Relaxed structures: F-43m AgI(100) on P21/c Ag2SiS3(001)

2 cells of AgI(100) on 1 of Ag2SiS3(001), with [001] along [100]; the film is strained by +1.5% and +1.1% in the plane and −2.5% along its normal. The learned potential PET-MAD placed the film on the substrate, for up to three pairs of terminations. DFT then relaxed up to 6 Å on each side of the interface, with the rest of the substrate held and the rest of the film rigid, and the same atoms of each slab alone.

The interface (28 Ag, 12 I, 24 S and 8 Si atoms), relaxed in r2SCAN+rVV10:
72
Lattice="6.5875 0 0 0 6.6115 0 0 0 53.76" pbc="T T F"
S 6.018 1.668 7.04
Ag 1.052 6.537 6.963
S 2.569 4.672 7.183
Ag 0.326 3.821 7.971
S 3.085 1.165 8.745
Si 5.247 1.034 8.88
Si 3.2 5.605 8.95
S 5.347 5.491 9.193
Ag 1.731 2.574 10.335
S 5.893 2.005 10.63
S 2.252 4.991 10.724
Ag 4.195 3.529 11.822
Ag 0.806 0.223 11.853
S 2.739 1.676 12.95
S 5.68 5.317 13.001
Ag 3.27 5.88 13.481
S 6.185 2.176 14.442
Si 1.756 2.28 14.701
Si 6.295 4.332 14.739
S 1.866 4.436 14.998
Ag 4.781 0.731 15.958
S 2.371 1.294 16.438
S 5.312 4.935 16.49
Ag 3.855 3.083 17.617
Ag 0.658 6.388 17.586
S 5.789 1.629 18.714
S 2.142 4.6 18.766
Ag 6.32 4.037 19.246
S 2.647 1.13 20.206
Si 4.806 1.026 20.465
Si 2.757 5.585 20.503
S 4.916 5.482 20.762
Ag 1.243 2.574 21.723
S 5.421 2.011 22.203
S 1.774 4.982 22.255
Ag 0.318 0.223 23.382
Ag 3.708 3.529 23.351
S 2.252 1.678 24.49
S 5.191 5.32 24.522
Ag 2.776 5.873 24.994
S 5.691 2.182 25.97
Si 1.259 2.289 26.239
Si 5.799 4.34 26.27
S 1.375 4.445 26.525
Ag 4.236 0.682 27.408
S 1.864 1.305 27.988
S 4.842 4.927 28.037
Ag 3.346 3.104 29.048
Ag 0.044 6.46 29.049
I 5.136 1.622 30.743
I 1.793 4.878 30.694
Ag 3.444 6.548 32.237
Ag 0.191 3.286 32.377
I 1.817 1.566 33.895
I 5.068 4.915 33.897
Ag 3.439 3.245 35.492
Ag 0.145 6.55 35.492
I 5.086 1.592 37.079
I 1.792 4.897 37.079
Ag 0.145 3.245 38.666
Ag 3.439 6.55 38.666
I 1.792 1.592 40.253
I 5.086 4.897 40.253
Ag 3.439 3.245 41.84
Ag 0.145 6.55 41.84
I 5.035 1.554 43.446
I 1.749 4.84 43.452
Ag 3.423 6.363 45.133
Ag 6.474 3.265 45.161
Ag 3.638 3.534 46.081
I 1.792 1.634 46.553
I 5.485 5.347 46.789

The strained slab of F-43m AgI(100) alone (12 Ag and 12 I atoms), relaxed in r2SCAN+rVV10:
24
Lattice="6.5875 0 0 0 6.6115 0 0 0 30.24" pbc="T T F"
I 2.227 4.46 7.01
I 5.115 1.569 7.201
Ag 0.385 6.295 7.671
Ag 0.13 3.466 8.633
Ag 3.22 6.569 8.619
I 1.738 1.638 10.327
I 5.043 4.963 10.327
Ag 3.434 3.256 11.933
Ag 0.14 6.562 11.933
I 5.08 1.604 13.52
I 1.787 4.909 13.52
Ag 0.14 3.256 15.107
Ag 3.434 6.562 15.107
I 1.787 1.604 16.694
I 5.08 4.909 16.694
Ag 3.434 3.256 18.281
Ag 0.14 6.562 18.281
I 5.029 1.565 19.888
I 1.744 4.852 19.894
Ag 6.469 3.277 21.602
Ag 3.418 6.375 21.574
Ag 3.632 3.546 22.522
I 1.787 1.646 22.994
I 5.48 5.359 23.23

The interface (28 Ag, 12 I, 24 S and 8 Si atoms), relaxed in r2SCAN+rVV10:
72
Lattice="6.5875 0 0 0 6.6115 0 0 0 53.76" pbc="T T F"
Ag 4.303 3.221 6.958
S 6.163 1.689 7.118
S 2.569 4.848 7.092
Ag 0.416 3.919 7.959
S 3.099 1.187 8.749
Si 5.276 1.073 8.916
Si 3.235 5.642 8.911
S 5.388 5.536 9.185
Ag 1.721 2.577 10.333
S 5.896 2.011 10.687
S 2.267 4.996 10.667
Ag 4.195 3.529 11.825
Ag 0.806 0.223 11.856
S 2.739 1.676 12.952
S 5.68 5.317 13.004
Ag 3.27 5.88 13.484
S 6.185 2.176 14.444
Si 1.756 2.28 14.704
Si 6.295 4.332 14.741
S 1.866 4.436 15.001
Ag 4.781 0.731 15.961
S 2.371 1.294 16.441
S 5.312 4.935 16.493
Ag 3.855 3.083 17.62
Ag 0.658 6.388 17.589
S 5.789 1.629 18.716
S 2.142 4.6 18.768
Ag 6.32 4.037 19.248
S 2.647 1.13 20.209
Si 4.806 1.026 20.468
Si 2.757 5.585 20.506
S 4.916 5.482 20.765
Ag 1.243 2.574 21.725
S 5.421 2.011 22.205
S 1.774 4.982 22.257
Ag 0.318 0.223 23.384
Ag 3.708 3.529 23.353
S 2.256 1.673 24.493
S 5.197 5.313 24.526
Ag 2.784 5.87 25.005
S 5.696 2.175 25.973
Si 1.265 2.282 26.243
Si 5.805 4.333 26.273
S 1.381 4.438 26.529
Ag 4.243 0.674 27.413
S 1.87 1.296 27.991
S 4.848 4.918 28.041
Ag 3.358 3.09 29.05
Ag 0.056 6.445 29.055
I 5.142 1.604 30.748
I 1.806 4.864 30.698
Ag 3.46 6.525 32.25
Ag 0.207 3.264 32.374
I 1.827 1.543 33.9
I 5.082 4.888 33.902
Ag 3.455 3.215 35.496
Ag 0.162 6.521 35.496
I 5.102 1.562 37.083
I 1.808 4.868 37.083
Ag 0.162 3.215 38.67
Ag 3.455 6.521 38.67
I 1.808 1.562 40.257
I 5.102 4.868 40.257
Ag 3.455 3.215 41.844
Ag 0.162 6.521 41.844
I 5.059 1.505 43.457
I 1.757 4.83 43.451
Ag 0.146 3.028 45.137
Ag 3.196 6.542 45.165
Ag 0.36 0.199 46.085
I 5.102 4.91 46.557
I 2.208 2.012 46.793

The interface (28 Ag, 12 I, 24 S and 8 Si atoms), relaxed in r2SCAN+rVV10:
72
Lattice="6.5875 0 0 0 6.6115 0 0 0 56" pbc="T T F"
Ag 1.052 6.537 6.908
S 6.018 1.668 6.984
S 2.569 4.672 7.128
Ag 0.326 3.821 7.915
S 3.085 1.165 8.69
Si 5.247 1.034 8.825
Si 3.2 5.605 8.895
S 5.347 5.491 9.137
Ag 1.731 2.574 10.28
S 5.893 2.005 10.574
S 2.252 4.991 10.668
Ag 0.806 0.223 11.798
Ag 4.195 3.529 11.767
S 2.739 1.676 12.894
S 5.68 5.317 12.946
Ag 3.27 5.88 13.426
S 6.185 2.176 14.386
Si 1.756 2.28 14.646
Si 6.295 4.332 14.683
S 1.866 4.436 14.942
Ag 4.781 0.731 15.903
S 2.371 1.294 16.383
S 5.312 4.935 16.435
Ag 0.658 6.388 17.531
Ag 3.855 3.083 17.562
S 5.789 1.629 18.658
S 2.142 4.6 18.71
Ag 6.32 4.037 19.19
S 2.647 1.13 20.151
Si 4.806 1.026 20.41
Si 2.757 5.585 20.447
S 4.916 5.482 20.707
Ag 1.243 2.574 21.667
S 5.421 2.011 22.147
S 1.774 4.982 22.199
Ag 0.318 0.223 23.326
Ag 3.708 3.529 23.295
S 2.256 1.664 24.406
S 5.203 5.319 24.492
Ag 2.8 5.872 24.956
S 5.685 2.204 25.889
Si 1.245 2.289 26.131
Si 5.795 4.361 26.263
S 1.395 4.427 26.471
Ag 4.387 0.656 27.385
S 1.893 1.184 27.811
S 4.986 4.964 28.078
Ag 3.351 3.179 28.456
Ag 1.032 1.883 30.007
I 4.881 1.61 30.353
I 5.132 4.821 32.64
I 1.531 1.832 32.807
Ag 4.166 0.827 33.021
Ag 3.426 3.4 34.278
Ag 0.023 6.511 34.278
I 5.045 1.689 35.947
I 1.751 4.995 35.947
Ag 3.398 0.037 37.534
Ag 0.104 3.342 37.534
I 1.751 1.689 39.121
I 5.045 4.995 39.121
Ag 0.104 0.037 40.708
Ag 3.398 3.342 40.708
I 5.045 1.689 42.295
I 1.751 4.995 42.295
Ag 3.391 0.063 43.88
Ag 0.091 3.333 43.883
I 1.751 1.702 45.526
I 5.04 5.009 45.504
Ag 2.825 3.94 46.87
Ag 0.689 6.069 46.861
I 1.729 4.981 49.102

The strained slab of F-43m AgI(100) alone (12 Ag and 12 I atoms), relaxed in r2SCAN+rVV10:
24
Lattice="6.5875 0 0 0 6.6115 0 0 0 33.6" pbc="T T F"
I 4.666 1.99 6.891
Ag 4.164 0.394 9.014
Ag 6.34 2.392 8.951
I 5.21 4.821 10.296
I 1.893 1.555 10.41
Ag 0.038 0.019 11.944
Ag 3.404 3.428 11.972
I 5.037 1.694 13.554
I 1.743 5 13.554
Ag 3.39 0.041 15.141
Ag 0.096 3.347 15.141
I 1.743 1.694 16.728
I 5.037 5 16.728
Ag 0.096 0.041 18.315
Ag 3.39 3.347 18.315
I 5.037 1.694 19.902
I 1.743 5 19.902
Ag 3.384 0.067 21.487
Ag 0.083 3.338 21.49
I 1.743 1.706 23.133
I 5.032 5.013 23.111
Ag 2.818 3.945 24.476
Ag 0.682 6.073 24.468
I 1.722 4.986 26.709
